Relaxed structures from a DFT study of these cases:
- bis(ethylcyclopentadienyl)ruthenium adsorbed on a full inhibitor layer of trimethoxy(propyl)silane (bound by Si(nPr)(OMe)3 → SiC5H13O2* + CH2O* + ½ H2; 2.0 per nm²) on bare W(110)
- the reaction Ru(EtCp)2 → C14H17Ru* + H* (by C-H scission; Ru(EtCp)2 = bis(ethylcyclopentadienyl)ruthenium) at a full inhibitor layer of trimethoxy(propyl)silane (bound by Si(nPr)(OMe)3 → SiC5H13O2* + CH2O* + ½ H2; 2.0 per nm²) on bare W(110)
- the reaction Ru(EtCp)2 → Ru(EtCp)* + EtCp* (Ru(EtCp)2 = bis(ethylcyclopentadienyl)ruthenium) at a full inhibitor layer of trimethoxy(propyl)silane (bound by Si(nPr)(OMe)3 → SiC5H13O2* + CH2O* + ½ H2; 2.0 per nm²) on bare W(110)
- the reaction [CH2O]* + Ru(EtCp)2 → EtCp* + [CH2O]Ru(EtCp)* (Ru(EtCp)2 = bis(ethylcyclopentadienyl)ruthenium) at a full inhibitor layer of trimethoxy(propyl)silane (bound by Si(nPr)(OMe)3 → SiC5H13O2* + CH2O* + ½ H2; 2.0 per nm²) on bare W(110)
- bis(ethylcyclopentadienyl)ruthenium adsorbed on a full inhibitor layer of trimethoxy(propyl)silane (bound by Si(nPr)(OMe)3 → SiC5H13O2* + CH2O* + ½ H2; 2.0 per nm²), less one molecule per cell, on bare W(110)
- the reaction Ru(EtCp)2 → C14H17Ru* + H* (by C-H scission; Ru(EtCp)2 = bis(ethylcyclopentadienyl)ruthenium) at a full inhibitor layer of trimethoxy(propyl)silane (bound by Si(nPr)(OMe)3 → SiC5H13O2* + CH2O* + ½ H2; 2.0 per nm²), less one molecule per cell, on bare W(110)

They can include metastable forms and reference structures, such as a clean host or a free molecule. Learned potentials proposed many of the starting structures, and made any amorphous part.

A slab (C32H63O9RuSi3W84), relaxed in r2SCAN+rVV10 with the first 42 atoms held:
192
Lattice="12.9382 0 0 -5.9863 11.47 0 0 0 30" pbc="T T F"
W 3.862 0.273 6
W 11.586 0.819 6
W 6.373 1.365 6
W 1.159 1.912 6
W 8.883 2.458 6
W 3.669 3.004 6
W -1.545 3.55 6
W 6.179 4.096 6
W 0.965 4.643 6
W 8.69 5.189 6
W 3.476 5.735 6
W -1.738 6.281 6
W 5.986 6.827 6
W 0.772 7.374 6
W 8.497 7.92 6
W 3.283 8.466 6
W -1.931 9.012 6
W 5.793 9.558 6
W 0.579 10.104 6
W -4.635 10.651 6
W 3.09 11.197 6
W 0 0 8.235
W 7.724 0.546 8.235
W 2.51 1.092 8.235
W 10.235 1.639 8.235
W 5.021 2.185 8.235
W -0.193 2.731 8.235
W 7.531 3.277 8.235
W 2.317 3.823 8.235
W 10.042 4.37 8.235
W 4.828 4.916 8.235
W -0.386 5.462 8.235
W 7.338 6.008 8.235
W 2.124 6.554 8.235
W -3.09 7.101 8.235
W 4.635 7.647 8.235
W -0.579 8.193 8.235
W 7.145 8.739 8.235
W 1.931 9.285 8.235
W -3.283 9.832 8.235
W 4.441 10.378 8.235
W -0.772 10.924 8.235
W 5.998 6.822 10.438
W -4.621 10.644 10.42
W 3.868 0.276 10.486
W 11.589 0.816 10.454
W 6.374 1.363 10.479
W 1.15 1.925 10.478
W 8.871 2.465 10.469
W 3.67 2.993 10.476
W -1.554 3.523 10.496
W 6.17 4.103 10.485
W 0.958 4.651 10.456
W 8.699 5.187 10.492
W 3.483 5.731 10.486
W -1.739 6.279 10.468
W 0.806 7.375 10.454
W 8.5 7.908 10.481
W 3.272 8.47 10.485
W -1.93 9.003 10.471
W 5.778 9.562 10.462
W 0.571 10.112 10.48
W 3.085 11.198 10.493
W 7.707 0.528 12.625
W 4.806 4.948 12.629
W -0.367 5.419 12.596
W 4.593 7.688 12.648
W -0.532 8.134 12.594
W 7.182 8.746 12.621
W -3.297 9.829 12.642
W 6.98 11.411 12.56
W 2.459 1.074 12.674
W 10.193 1.623 12.727
W 5.001 2.17 12.697
W -0.207 2.737 12.698
W 7.488 3.289 12.65
W 2.321 3.806 12.696
W 10.082 4.416 12.651
W 7.328 6.035 12.706
W 2.12 6.507 12.736
W -3.049 7.173 12.736
W 1.942 9.319 12.696
W 4.476 10.414 12.696
W -0.79 10.923 12.674
O 11.629 1.796 14.337
C -1.942 8.553 14.349
O -2.052 9.998 14.308
C 11.656 0.355 14.353
O 8.537 6.565 14.407
C 7.401 7.378 14.477
H 12.741 0.065 14.572
H -0.811 8.36 14.553
H 7.66 8.48 14.629
Si 9.167 2.663 14.817
Si 3.057 2.769 14.845
O 2.571 1.086 14.866
O 4.772 2.385 14.898
O 7.557 3.24 14.869
O 9.976 4.182 14.9
O 2.283 6.651 14.931
Si 3.494 7.892 14.854
O 2.435 9.278 14.886
H 5.139 11.434 15.225
H 6.185 4.693 15.3
H 6.731 7.075 15.282
H -2.399 8.161 15.263
H -0.95 4.224 15.384
H -4.472 10.928 15.466
H 4.825 0.442 15.644
H 0.352 6.983 15.59
H 6.354 1.361 15.687
C 5.275 1.421 15.83
C 7.04 4.215 15.782
C -1.912 4.567 15.781
H -1.908 5.659 15.84
H 0.562 9.339 15.77
C 1.901 0.382 15.894
H 1.015 5.36 15.86
C 1.251 6.426 15.874
C 1.573 9.717 15.934
H 1.536 10.809 15.91
H 7.802 4.964 16.003
H 5.875 9.163 16.033
H 1.069 0.973 16.297
H -3.92 9.195 16.313
H 9.099 0.83 16.421
C 9.471 1.856 16.5
H 3.458 5.225 16.503
H 4.798 6.793 16.516
H 10.558 1.758 16.6
C 4.302 7.77 16.564
H 2.604 0.137 16.696
C 2.701 3.225 16.66
H 1.633 3.466 16.743
H 6.717 3.71 16.692
H -2.078 4.141 16.772
H 5.05 1.75 16.851
H 1.587 6.723 16.871
C 5.337 8.838 16.933
H 1.948 9.377 16.902
H 9.167 6.621 17.049
H 3.978 10.526 16.982
H 4.6 4.094 17.169
C 3.543 4.38 17.188
H 2.854 2.343 17.294
C -4.157 8.809 17.29
H 3.562 7.675 17.372
H -0.288 7.749 17.544
H 6.091 8.402 17.592
C 4.726 10.05 17.616
H -0.78 10.393 17.564
C 8.871 7.442 17.689
H 7.816 2.333 17.806
C 8.897 2.495 17.772
H 9.034 3.583 17.764
H 5.482 10.803 17.854
H -0.162 5.476 18.254
C -0.605 8.321 18.401
C -4.604 9.569 18.415
C -0.865 9.726 18.41
H -4.78 10.634 18.439
H 6.741 5.299 18.535
C 3.17 4.809 18.601
H 4.232 9.765 18.55
H 2.122 5.116 18.654
H -1.874 5.456 18.663
H 3.785 5.645 18.944
Ru -2.696 8.654 18.886
C 9.526 1.92 19.036
H 10.607 2.088 19.041
H 9.363 0.841 19.095
C -0.87 5.353 19.077
C 8.487 7.342 19.064
H 3.301 3.984 19.308
H -0.751 4.339 19.464
H 9.051 5.344 19.548
C 8.153 8.664 19.506
C 6.897 5.497 19.599
C -0.857 7.799 19.712
C -1.283 10.084 19.728
C 8.294 6.079 19.838
H 9.11 2.376 19.938
H 6.126 6.201 19.918
H 6.755 4.561 20.144
H -1.561 11.073 20.059
C -0.646 6.39 20.17
C -1.278 8.899 20.526
H 7.816 8.924 20.499
H 0.375 6.292 20.561
H 8.439 6.275 20.904
H -1.316 6.192 21.012
H -1.547 8.837 21.57

A slab (C32H63O9RuSi3W84), relaxed in r2SCAN+rVV10 with the first 42 atoms held:
192
Lattice="12.9382 0 0 -5.9863 11.47 0 0 0 30" pbc="T T F"
W 3.862 0.273 6
W 11.586 0.819 6
W 6.373 1.365 6
W 1.159 1.912 6
W 8.883 2.458 6
W 3.669 3.004 6
W -1.545 3.55 6
W 6.179 4.096 6
W 0.965 4.643 6
W 8.69 5.189 6
W 3.476 5.735 6
W -1.738 6.281 6
W 5.986 6.827 6
W 0.772 7.374 6
W 8.497 7.92 6
W 3.283 8.466 6
W -1.931 9.012 6
W 5.793 9.558 6
W 0.579 10.104 6
W -4.635 10.651 6
W 3.09 11.197 6
W 0 0 8.235
W 7.724 0.546 8.235
W 2.51 1.092 8.235
W 10.235 1.639 8.235
W 5.021 2.185 8.235
W -0.193 2.731 8.235
W 7.531 3.277 8.235
W 2.317 3.823 8.235
W 10.042 4.37 8.235
W 4.828 4.916 8.235
W -0.386 5.462 8.235
W 7.338 6.008 8.235
W 2.124 6.554 8.235
W -3.09 7.101 8.235
W 4.635 7.647 8.235
W -0.579 8.193 8.235
W 7.145 8.739 8.235
W 1.931 9.285 8.235
W -3.283 9.832 8.235
W 4.441 10.378 8.235
W -0.772 10.924 8.235
W 11.591 0.815 10.448
W 5.999 6.821 10.44
W -4.619 10.643 10.417
W 3.868 0.277 10.486
W 6.374 1.364 10.48
W 1.151 1.925 10.478
W 8.871 2.466 10.472
W 3.672 2.993 10.476
W -1.553 3.524 10.497
W 6.171 4.104 10.49
W 0.957 4.652 10.454
W 8.697 5.187 10.498
W 3.483 5.731 10.486
W -1.741 6.278 10.469
W 0.804 7.376 10.453
W 8.499 7.907 10.482
W 3.272 8.469 10.482
W -1.931 9.003 10.471
W 5.78 9.56 10.461
W 0.568 10.113 10.477
W 3.085 11.197 10.49
W 7.708 0.528 12.622
W 4.809 4.949 12.635
W -0.368 5.42 12.597
W 4.595 7.685 12.649
W -0.538 8.135 12.594
W 7.182 8.741 12.624
W -3.299 9.832 12.639
W 6.982 11.409 12.551
W 2.454 1.077 12.676
W 10.201 1.615 12.716
W 4.998 2.171 12.701
W -0.208 2.743 12.699
W 7.492 3.285 12.66
W 2.318 3.811 12.687
W 10.088 4.412 12.661
W 7.328 6.034 12.719
W 2.119 6.509 12.733
W -3.051 7.169 12.737
W 1.933 9.317 12.688
W 4.479 10.409 12.689
W -0.792 10.926 12.673
C 11.676 0.359 14.333
O 11.63 1.798 14.336
C -1.949 8.561 14.349
O -2.058 10.006 14.307
O 8.536 6.56 14.415
H 12.771 0.078 14.54
C 7.414 7.397 14.496
H -0.823 8.368 14.563
H 7.698 8.488 14.659
Si 9.188 2.618 14.82
Si 3.044 2.787 14.839
Si 3.486 7.907 14.846
O 2.386 9.27 14.844
O 2.544 1.107 14.883
O 4.751 2.388 14.9
O 7.573 3.173 14.907
O 9.965 4.154 14.896
O 2.297 6.65 14.934
H 5.184 11.422 15.209
H 6.732 7.089 15.292
H -2.427 8.167 15.251
H 6.213 4.617 15.406
H -4.387 10.895 15.545
H -1.837 5.671 15.65
H 4.744 0.452 15.673
H 6.304 1.313 15.668
H 0.793 5.537 15.725
H 0.471 7.284 15.69
C 5.233 1.416 15.835
H -1.103 4.05 15.786
C 7.102 4.155 15.84
H 0.603 9.707 15.792
H 1.812 11.001 15.777
C 1.872 0.413 15.919
C -2.036 4.618 15.86
C 1.239 6.524 15.867
C 1.672 9.921 15.885
H 7.866 4.918 16.003
H 5.798 9.364 16.075
H 9.609 0.68 16.207
H 0.97 0.953 16.231
C 9.581 1.745 16.461
H 3.538 5.279 16.475
C 2.674 3.313 16.629
C 4.221 7.99 16.59
H 10.614 1.996 16.73
H 1.619 3.615 16.666
H 4.878 7.121 16.712
H 4.359 10.139 16.697
H 2.537 0.299 16.78
H 6.844 3.659 16.776
H 9.171 6.822 16.774
C 5.016 9.272 16.839
H 5.041 1.769 16.855
H 10.479 4.52 16.864
H 1.633 6.619 16.88
H -3.165 9.448 16.921
H 2.046 9.594 16.859
H 4.597 4.096 17.193
C 3.556 4.436 17.17
H 2.756 2.443 17.294
H 7.639 1.701 17.42
H 3.443 7.879 17.359
C 8.681 1.901 17.687
C -3.846 7.444 17.657
H 0.182 8.489 17.721
C -3.544 8.838 17.728
H -0.38 5.857 17.948
H 8.707 2.933 18.049
H 6.292 5.825 18.13
C 5.639 9.339 18.225
H 6.341 8.516 18.373
H 6.19 10.272 18.375
H 3.009 11.386 18.499
C 3.147 4.889 18.567
H 8.593 4.927 18.601
H 2.1 5.205 18.588
C -0.157 7.988 18.612
C -0.462 6.595 18.733
C 9.096 0.958 18.812
H 3.754 5.727 18.917
C 8.643 7.01 18.947
H 4.872 9.271 19.003
H 10.143 1.114 19.083
H -0.594 3.715 19.05
H 10.628 4.135 19.068
C 6.607 5.558 19.142
Ru -2.256 7.765 19.119
C -3.808 9.278 19.062
H 3.253 4.073 19.287
C 8.127 5.648 19.277
H 6.248 4.548 19.352
H -3.679 10.282 19.438
H 8.488 1.102 19.709
C -1.455 3.89 19.7
H 6.112 6.245 19.831
C 8.666 8.153 19.812
C -0.401 8.602 19.878
C -0.89 6.337 20.075
H -0.27 9.648 20.111
H 11.264 2.956 20.218
H 8.429 5.369 20.292
C -1.182 5.007 20.697
C -0.858 7.588 20.773
H 8.372 8.159 20.852
H -0.323 4.726 21.32
H -2.028 5.112 21.383
H -1.126 7.73 21.81

A slab (C18H45O9Si3W84), relaxed in r2SCAN+rVV10 with the first 42 atoms held:
159
Lattice="12.9382 0 0 -5.9863 11.47 0 0 0 27.5" pbc="T T F"
W 3.862 0.273 6
W 11.586 0.819 6
W 6.373 1.365 6
W 1.159 1.912 6
W 8.883 2.458 6
W 3.669 3.004 6
W -1.545 3.55 6
W 6.179 4.096 6
W 0.965 4.643 6
W 8.69 5.189 6
W 3.476 5.735 6
W -1.738 6.281 6
W 5.986 6.827 6
W 0.772 7.374 6
W 8.497 7.92 6
W 3.283 8.466 6
W -1.931 9.012 6
W 5.793 9.558 6
W 0.579 10.104 6
W -4.635 10.651 6
W 3.09 11.197 6
W 0 0 8.235
W 7.724 0.546 8.235
W 2.51 1.092 8.235
W 10.235 1.639 8.235
W 5.021 2.185 8.235
W -0.193 2.731 8.235
W 7.531 3.277 8.235
W 2.317 3.823 8.235
W 10.042 4.37 8.235
W 4.828 4.916 8.235
W -0.386 5.462 8.235
W 7.338 6.008 8.235
W 2.124 6.554 8.235
W -3.09 7.101 8.235
W 4.635 7.647 8.235
W -0.579 8.193 8.235
W 7.145 8.739 8.235
W 1.931 9.285 8.235
W -3.283 9.832 8.235
W 4.441 10.378 8.235
W -0.772 10.924 8.235
W 11.591 0.816 10.45
W 5.997 6.82 10.44
W -4.62 10.644 10.416
W 3.869 0.276 10.485
W 6.375 1.364 10.479
W 1.151 1.925 10.478
W 8.871 2.466 10.471
W 3.672 2.993 10.477
W -1.553 3.524 10.496
W 6.171 4.104 10.489
W 0.958 4.652 10.455
W 8.697 5.187 10.497
W 3.482 5.731 10.489
W -1.741 6.278 10.469
W 0.805 7.376 10.457
W 8.499 7.907 10.48
W 3.272 8.469 10.485
W -1.93 9.002 10.47
W 5.778 9.561 10.462
W 0.57 10.112 10.479
W 3.084 11.197 10.491
W 7.71 0.529 12.623
W 4.808 4.948 12.636
W -0.367 5.42 12.597
W -0.539 8.133 12.598
W 7.179 8.743 12.621
W -3.301 9.832 12.633
W 6.981 11.409 12.554
W 2.456 1.074 12.674
W 10.199 1.618 12.716
W 5.002 2.17 12.699
W -0.207 2.742 12.697
W 7.493 3.285 12.658
W 2.32 3.809 12.692
W 10.086 4.413 12.658
W 7.327 6.037 12.716
W 2.118 6.506 12.742
W -3.052 7.172 12.735
W 4.591 7.685 12.652
W 1.934 9.319 12.695
W 4.477 10.408 12.691
W -0.789 10.924 12.669
C 11.68 0.363 14.34
O 11.637 1.801 14.331
O -2.054 10.015 14.292
O 8.539 6.564 14.409
C -1.959 8.571 14.352
C 7.418 7.399 14.491
H 12.772 0.081 14.559
H -0.838 8.367 14.573
H 7.7 8.492 14.648
Si 9.19 2.628 14.816
Si 3.049 2.769 14.84
Si 3.481 7.906 14.849
O 2.553 1.088 14.878
O 4.761 2.38 14.895
O 7.575 3.184 14.901
O 9.965 4.163 14.896
O 2.39 9.271 14.863
O 2.29 6.653 14.959
H 5.171 11.434 15.211
H 6.737 7.091 15.287
H -2.457 8.197 15.253
H 6.219 4.64 15.371
H -4.318 10.838 15.53
H 4.788 0.442 15.657
H 6.331 1.333 15.671
H -1.066 4.102 15.7
H -1.881 5.689 15.687
H 0.453 7.288 15.687
C 5.256 1.414 15.828
C 7.101 4.179 15.82
C -2.02 4.618 15.848
H 0.793 5.546 15.775
H 0.603 9.663 15.829
H 1.798 10.971 15.842
C 1.943 0.348 15.923
C 1.225 6.542 15.891
H 5.79 9.351 15.945
C 1.668 9.888 15.922
H 7.868 4.939 15.98
H 9.529 0.7 16.264
H 1.05 0.864 16.293
C 9.587 1.775 16.466
H 3.538 5.263 16.457
C 2.697 3.292 16.632
H 4.903 7.068 16.65
C 4.27 7.961 16.574
H 2.651 0.214 16.746
H 10.647 1.966 16.67
H 1.643 3.594 16.688
H 5.05 1.758 16.848
H 6.831 3.694 16.758
C 5.124 9.208 16.805
H 4.476 10.094 16.829
H 10.545 4.439 16.86
H 1.61 6.668 16.907
H 2.045 9.539 16.887
H 4.635 4.085 17.122
C 3.592 4.417 17.145
H 2.793 2.423 17.295
H 3.526 7.86 17.375
H 7.708 1.843 17.534
C 8.764 2.063 17.722
H 8.81 3.127 17.979
H 6.635 8.305 18.063
C 5.947 9.154 18.085
H 6.538 10.062 18.223
C 3.246 4.861 18.562
H 2.206 5.192 18.627
H 9.181 0.165 18.681
C 9.244 1.233 18.909
H 3.884 5.683 18.895
H 5.305 9.035 18.962
H 10.288 1.455 19.141
H 3.366 4.035 19.269
H 8.65 1.422 19.805

A slab (C18H45O9Si3W84), relaxed in r2SCAN+rVV10 with the first 42 atoms held:
159
Lattice="12.9382 0 0 -5.9863 11.47 0 0 0 27.5" pbc="T T F"
W 3.862 0.273 6
W 11.586 0.819 6
W 6.373 1.365 6
W 1.159 1.912 6
W 8.883 2.458 6
W 3.669 3.004 6
W -1.545 3.55 6
W 6.179 4.096 6
W 0.965 4.643 6
W 8.69 5.189 6
W 3.476 5.735 6
W -1.738 6.281 6
W 5.986 6.827 6
W 0.772 7.374 6
W 8.497 7.92 6
W 3.283 8.466 6
W -1.931 9.012 6
W 5.793 9.558 6
W 0.579 10.104 6
W -4.635 10.651 6
W 3.09 11.197 6
W 0 0 8.235
W 7.724 0.546 8.235
W 2.51 1.092 8.235
W 10.235 1.639 8.235
W 5.021 2.185 8.235
W -0.193 2.731 8.235
W 7.531 3.277 8.235
W 2.317 3.823 8.235
W 10.042 4.37 8.235
W 4.828 4.916 8.235
W -0.386 5.462 8.235
W 7.338 6.008 8.235
W 2.124 6.554 8.235
W -3.09 7.101 8.235
W 4.635 7.647 8.235
W -0.579 8.193 8.235
W 7.145 8.739 8.235
W 1.931 9.285 8.235
W -3.283 9.832 8.235
W 4.441 10.378 8.235
W -0.772 10.924 8.235
W 5.997 6.821 10.437
W -4.621 10.644 10.418
W 3.868 0.277 10.483
W 11.59 0.815 10.454
W 6.375 1.364 10.479
W 1.149 1.924 10.477
W 8.871 2.465 10.468
W 3.67 2.993 10.476
W -1.552 3.524 10.495
W 6.17 4.103 10.486
W 0.959 4.651 10.459
W 8.698 5.187 10.494
W 3.481 5.731 10.489
W -1.739 6.278 10.468
W 0.806 7.374 10.458
W 8.499 7.908 10.478
W 3.272 8.469 10.486
W -1.928 9.002 10.469
W 5.778 9.562 10.462
W 0.571 10.112 10.479
W 3.084 11.199 10.492
W 7.709 0.531 12.625
W 4.804 4.947 12.631
W -0.365 5.42 12.6
W 4.594 7.684 12.646
W -0.533 8.132 12.599
W 7.183 8.743 12.62
W -3.298 9.829 12.63
W 6.979 11.406 12.56
W 2.457 1.071 12.668
W 10.194 1.622 12.718
W 5 2.172 12.7
W -0.21 2.737 12.697
W 7.486 3.288 12.654
W 2.318 3.805 12.699
W 10.085 4.412 12.654
W 7.326 6.039 12.707
W -3.047 7.17 12.729
W 1.942 9.319 12.693
W 4.48 10.41 12.697
W -0.787 10.924 12.667
W 2.119 6.507 12.751
O 11.629 1.791 14.331
C -1.961 8.574 14.349
O -2.049 10.017 14.289
C 11.667 0.351 14.352
O 8.554 6.551 14.395
C 7.433 7.385 14.484
H 12.754 0.068 14.581
H -0.838 8.367 14.567
H 7.716 8.475 14.647
Si 3.037 2.739 14.841
Si 9.165 2.659 14.809
O 2.559 1.053 14.867
O 4.755 2.38 14.9
O 7.554 3.233 14.883
O 9.971 4.175 14.898
Si 3.506 7.909 14.851
O 2.462 9.307 14.884
O 2.284 6.686 14.964
H 5.145 11.431 15.222
H 6.213 4.718 15.301
H 6.757 7.071 15.28
H -2.456 8.2 15.252
H -0.99 4.213 15.508
H -4.315 10.795 15.495
H 0.361 7.101 15.611
H 4.834 0.439 15.655
H 6.347 1.381 15.695
C 5.268 1.426 15.836
C 7.059 4.228 15.789
C -1.967 4.603 15.816
H -1.944 5.694 15.791
H 0.619 9.394 15.836
H 1.573 10.883 15.84
C 1.962 0.295 15.905
C 1.243 6.533 15.918
H 5.865 9.231 15.87
C 1.629 9.796 15.933
H 7.837 4.963 16.002
H 0.979 5.474 15.954
H 1.079 0.808 16.301
H 9.229 0.757 16.313
C 9.487 1.809 16.469
H 3.41 5.221 16.466
H 4.822 6.818 16.515
C 4.367 7.815 16.543
H 10.573 1.817 16.623
C 2.656 3.22 16.639
H 2.682 0.137 16.713
H 1.586 3.462 16.693
H 6.723 3.739 16.703
H -2.21 4.257 16.823
C 5.45 8.871 16.82
H 5.036 1.757 16.854
H 1.585 6.866 16.901
H 2.052 9.525 16.904
H 4.092 10.532 17.113
H 4.544 4.103 17.166
C 3.486 4.386 17.164
H 2.795 2.35 17.293
H 3.656 7.779 17.38
H 6.287 8.417 17.361
H 7.704 2.154 17.636
C 4.93 10.054 17.62
C 8.783 2.304 17.736
H 5.699 10.816 17.769
H 8.925 3.382 17.864
C 3.084 4.829 18.565
H 2.032 5.127 18.593
H 4.576 9.737 18.606
H 9.079 0.507 18.913
H 3.683 5.674 18.911
C 9.267 1.58 18.988
H 10.343 1.714 19.125
H 3.208 4.013 19.283
H 8.764 1.949 19.885

A slab (C32H63O9RuSi3W84), relaxed in r2SCAN+rVV10 with the first 42 atoms held:
192
Lattice="12.9382 0 0 -5.9863 11.47 0 0 0 30" pbc="T T F"
W 3.862 0.273 6
W 11.586 0.819 6
W 6.373 1.365 6
W 1.159 1.912 6
W 8.883 2.458 6
W 3.669 3.004 6
W -1.545 3.55 6
W 6.179 4.096 6
W 0.965 4.643 6
W 8.69 5.189 6
W 3.476 5.735 6
W -1.738 6.281 6
W 5.986 6.827 6
W 0.772 7.374 6
W 8.497 7.92 6
W 3.283 8.466 6
W -1.931 9.012 6
W 5.793 9.558 6
W 0.579 10.104 6
W -4.635 10.651 6
W 3.09 11.197 6
W 0 0 8.235
W 7.724 0.546 8.235
W 2.51 1.092 8.235
W 10.235 1.639 8.235
W 5.021 2.185 8.235
W -0.193 2.731 8.235
W 7.531 3.277 8.235
W 2.317 3.823 8.235
W 10.042 4.37 8.235
W 4.828 4.916 8.235
W -0.386 5.462 8.235
W 7.338 6.008 8.235
W 2.124 6.554 8.235
W -3.09 7.101 8.235
W 4.635 7.647 8.235
W -0.579 8.193 8.235
W 7.145 8.739 8.235
W 1.931 9.285 8.235
W -3.283 9.832 8.235
W 4.441 10.378 8.235
W -0.772 10.924 8.235
W -4.625 10.644 10.409
W 3.871 0.268 10.478
W 11.586 0.822 10.46
W 6.375 1.358 10.469
W 1.152 1.923 10.474
W 8.873 2.47 10.475
W 3.665 2.983 10.47
W -1.539 3.556 10.519
W 6.177 4.103 10.475
W 0.956 4.637 10.454
W 8.696 5.193 10.492
W 3.482 5.73 10.463
W -1.747 6.285 10.462
W 5.979 6.838 10.46
W 0.788 7.356 10.456
W 8.492 7.911 10.473
W 3.29 8.492 10.495
W -1.925 9.002 10.468
W 5.778 9.564 10.459
W 0.586 10.1 10.485
W 3.081 11.209 10.503
W 7.717 0.506 12.623
W 7.467 3.274 12.64
W 4.851 4.933 12.596
W 2.139 6.537 12.562
W -0.542 8.12 12.589
W 7.174 8.761 12.604
W -3.304 9.833 12.621
W 6.963 11.413 12.562
W 2.458 1.067 12.669
W 10.192 1.647 12.744
W 5.01 2.141 12.675
W -0.192 2.743 12.686
W 2.372 3.756 12.697
W 10.079 4.451 12.659
W 7.341 6.037 12.707
W -3.064 7.187 12.713
W 4.611 7.641 12.689
W 1.944 9.282 12.743
W -0.784 10.917 12.66
W -0.335 5.411 12.815
W 4.457 10.415 12.792
H 3.101 5.159 13.694
O 11.689 1.895 14.321
C -1.962 8.606 14.321
O -2.057 10.047 14.277
C 11.711 0.465 14.376
O 8.515 6.584 14.402
H 12.82 0.173 14.52
C 7.395 7.42 14.463
H -0.848 8.401 14.548
H 7.679 8.511 14.627
Si 9.127 2.667 14.821
O 2.571 1.005 14.915
O 4.791 2.259 14.876
Si 3.085 2.654 14.855
O 7.482 3.137 14.868
O 9.882 4.187 14.911
O 4.426 7.635 14.922
Si 3.875 9.263 14.922
C 0.062 5.21 15.017
H 1.02 4.698 15.116
O 2.159 9.035 15.061
H 6.29 0.932 15.232
H 6.697 7.12 15.246
H -2.468 8.223 15.213
H 11.271 0.134 15.312
H -0.675 4.474 15.363
H 5.838 4.121 15.542
H 7.329 5.093 15.544
H 4.504 5.712 15.605
H 0.86 7.117 15.629
C 5.368 1.25 15.715
C 6.905 4.112 15.744
H 2.891 6.453 15.676
H -4.291 10.791 15.663
H 1.615 10.942 15.674
H 4.696 0.393 15.8
H -2.353 5.864 15.845
C 3.96 6.634 15.818
H 0.354 9.7 15.774
H -0.846 6.977 15.871
C 1.417 9.894 15.922
C 1.869 0.356 15.962
C 0.084 6.417 15.956
H 6.498 9.82 16.046
C 10.03 4.97 16.098
H 0.912 0.851 16.162
H 9.28 0.765 16.266
C 9.464 1.821 16.482
H 2.651 4.412 16.525
H 9.06 5.261 16.498
C 2.718 3.322 16.597
H 5.587 1.669 16.696
H 10.547 1.897 16.65
C 4.43 9.721 16.688
H 1.69 3.015 16.831
H 7.088 3.827 16.781
H 10.574 4.396 16.845
H 2.472 0.374 16.872
H 4.145 6.947 16.85
C 5.929 9.489 16.923
H 4.19 10.758 16.928
H 6.124 8.415 17.004
H 1.689 9.711 16.964
H -3.213 7.704 17.226
H -1.592 9.849 17.278
C 0.304 6.131 17.424
H 3.848 9.123 17.403
H 4.658 3.335 17.537
H 7.641 2.03 17.622
C 8.717 2.167 17.774
C 3.65 2.969 17.761
H -0.637 4.136 17.816
H 3.741 1.883 17.87
H 8.862 3.219 18.036
H 1.465 7.935 18.043
H 6.33 11.281 18.073
C -0.123 5.005 18.198
C 6.459 10.198 18.163
C 0.997 7.004 18.326
C -2.92 7.673 18.267
H 7.522 9.992 18.32
C -1.728 9.987 18.357
H -0.133 11.456 18.446
H -2.543 10.715 18.467
H 8.971 0.237 18.737
C 9.158 1.294 18.946
H 3.091 4.647 19.015
H 9.149 5.733 18.982
Ru -1.065 6.8 19.029
C -2.176 8.688 18.951
H 0.341 9.828 18.967
C -0.465 10.564 18.983
H 10.228 1.406 19.136
C 3.193 3.562 19.086
H 5.921 9.878 19.059
C -3.232 6.633 19.196
H 2.215 3.169 19.371
C 0.287 5.19 19.554
C 0.986 6.432 19.636
H 8.623 1.553 19.862
H 3.899 3.334 19.889
H -0.632 10.851 20.023
C -2.04 8.265 20.314
H 0.12 4.5 20.368
H 1.438 6.853 20.521
C -2.689 7.001 20.464
H -1.527 8.805 21.095
H -2.754 6.425 21.375
